Relaxed crystal structures

TaRu3 (Pm-3m), relaxed in r2SCAN:
{"group": "Pm-3m", "cell": {"a": 3.872}, "sites": [["Ta", "1a", 0, 0, 0], ["Ru", "3c", 0, 0.5, 0.5]]}

PaRu3 (Pm-3m), relaxed in r2SCAN:
{"group": "Pm-3m", "cell": {"a": 4.015}, "sites": [["Pa", "1a", 0, 0, 0], ["Ru", "3c", 0, 0.5, 0.5]]}

VIr3 (Pm-3m), relaxed in r2SCAN:
{"group": "Pm-3m", "cell": {"a": 3.809}, "sites": [["V", "1a", 0, 0, 0], ["Ir", "3c", 0, 0.5, 0.5]]}
